Hf2SiN4 (P-3m1)

This crystal was derived from Hf2CN4 (P-3m1; itself a constructed crystal) by replacing C by Si.

How was it computed?
r2SCAN: meta-GGA DFT (our DFT code), gave the structure
HSE06: hybrid DFT (our DFT code), at the r2SCAN geometry
PBEsol: plane-wave DFT (our DFT code), relaxed for itself

Computing times, on virtual CPUs of a shared AMD EPYC server
Method | k-points | One run
r2SCAN (our DFT code) | 12×12×5 | 60 s on 1 CPU
r2SCAN (VASP) | 12×12×5 | not given
PBEsol (our DFT code) | 12×12×5 | 32 s on 1 CPU
TPSS (VASP) | 12×12×5 | not given
HISS (our DFT code) | 7×7×3 | 46 s on 2 CPUs
HSE06 (our DFT code) | 7×7×3 | 43 s on 2 CPUs
RPA@r2SCAN (VASP) | n/a | not given
One run is the wall time to compute the 7-atom cell from scratch, at fixed geometry with those k-points, plus any analysis of its bands, orbitals and charges, which differs between methods. The RPA's time for a cell covers about twenty starts of its program, on the primitive cell and several k-meshes, which count as one run.

A machine-learned potential finds that this structure, once disturbed, distorts and gains at least 29 meV per atom.

What does the calculation predict?
Property | Method and value
Band gap (eV) | r2SCAN gives 0.00, HSE06 gives 0.31, PBEsol gives 0.00
Formation energy (eV/atom) | r2SCAN gives −1.092, PBEsol gives −0.994
Volume per atom (Å³) | r2SCAN gives 13.39, PBEsol gives 13.16
Highest TO phonon at Γ (cm⁻¹) | PBEsol gives 1232

It has no band gap in r2SCAN. The hybrid HISS in our DFT code disagrees on the band gap, giving 0.63 eV. M11-L in the program VASP has no result, as it failed a test of convergence.

What is known of its stability?
At 0 K, PBEsol finds it unstable against strain. The RPA's numerical error is about 5 meV per atom in a crystal with a clear gap and 15 in one without, or at times three times that, so it doesn't resolve smaller differences. In RPA@r2SCAN (VASP), at the r2SCAN geometry, this crystal's formation energy from the elements is −0.948 eV/atom.

Where are the atoms?
data_Hf2SiN4
_symmetry_space_group_name_H-M 'P-3m1'
_symmetry_Int_Tables_number 164
_cell_length_a 3.523
_cell_length_b 3.523
_cell_length_c 8.72
_cell_angle_alpha 90
_cell_angle_beta 90
_cell_angle_gamma 120
loop_
_atom_site_label
_atom_site_fract_x
_atom_site_fract_y
_atom_site_fract_z
Si1 0 0 0
N1 0 0 0.1831
N2 0.6667 0.3333 0.4027
Hf1 0.3333 0.6667 0.3478

Hf has 7 N at 2.09 to 2.49 Å.